Relaxed structures: Ba2BiSb3O8

In Ba2BiSb3O8, every O atom was replaced by S or Se. Each began in the structure of Ba2BiSb3O8, and the atoms and the lattice relaxed within its symmetry.

Ba2BiSb3O8 (Cm), relaxed in r2SCAN+D3(BJ) (VASP):
{"group": "Cm", "cell": {"a": 19.712, "b": 4.27, "c": 6.813, "beta": 97.2}, "sites": [["Ba", "2a", 0.2473, 0, 0.2571], ["Ba", "2a", 0.2516, 0.5, 0.7508], ["Bi", "2a", 0.0816, 0.5, 0.277], ["O", "2a", 0.0931, 0.5, 0.9642], ["O", "2a", 0.0955, 0, 0.1757], ["O", "2a", 0.1818, 0.5, 0.3953], ["O", "2a", 0.1886, 0, 0.8741], ["O", "2a", 0.3141, 0.5, 0.1332], ["O", "2a", 0.3197, 0, 0.6175], ["O", "2a", 0.4036, 0.5, 0.8146], ["O", "2a", 0.4075, 0, 0.022], ["Sb", "2a", 0.0915, 0, 0.8784], ["Sb", "2a", 0.4099, 0.5, 0.1131], ["Sb", "2a", 0.4141, 0, 0.7268]]}

Ba2BiSb3S8 (Cm), unstable to distortion according to a learned potential, relaxed in rev-vdW-DF2 (VASP):
{"group": "Cm", "cell": {"a": 21.314, "b": 5.447, "c": 6.65, "beta": 92.69}, "sites": [["Ba", "2a", 0.2157, 0, 0.714], ["Ba", "2a", 0.2817, 0.5, 0.2831], ["Bi", "2a", 0.0525, 0.5, 0.725], ["S", "2a", 0.0676, 0, 0.8098], ["S", "2a", 0.0952, 0.5, 0.0949], ["S", "2a", 0.1541, 0.5, 0.5392], ["S", "2a", 0.2102, 0, 0.186], ["S", "2a", 0.2907, 0.5, 0.8104], ["S", "2a", 0.3487, 0, 0.4554], ["S", "2a", 0.4071, 0, 0.91], ["S", "2a", 0.4319, 0.5, 0.1961], ["Sb", "2a", 0.0963, 0, 0.1846], ["Sb", "2a", 0.4043, 0.5, 0.8207], ["Sb", "2a", 0.4441, 0, 0.2708]]}

Ba2BiSb3Se8 (Cm), unstable to distortion according to a learned potential, relaxed in rev-vdW-DF2 (VASP):
{"group": "Cm", "cell": {"a": 22.035, "b": 5.742, "c": 6.801, "beta": 93.67}, "sites": [["Ba", "2a", 0.2131, 0, 0.7114], ["Ba", "2a", 0.2839, 0.5, 0.2862], ["Bi", "2a", 0.0475, 0.5, 0.7231], ["Sb", "2a", 0.0945, 0, 0.1831], ["Sb", "2a", 0.4056, 0.5, 0.8234], ["Sb", "2a", 0.4496, 0, 0.2728], ["Se", "2a", 0.0641, 0, 0.7939], ["Se", "2a", 0.0951, 0.5, 0.1055], ["Se", "2a", 0.1529, 0.5, 0.5369], ["Se", "2a", 0.2123, 0, 0.1938], ["Se", "2a", 0.2881, 0.5, 0.8033], ["Se", "2a", 0.35, 0, 0.4565], ["Se", "2a", 0.4081, 0, 0.8973], ["Se", "2a", 0.4353, 0.5, 0.2129]]}
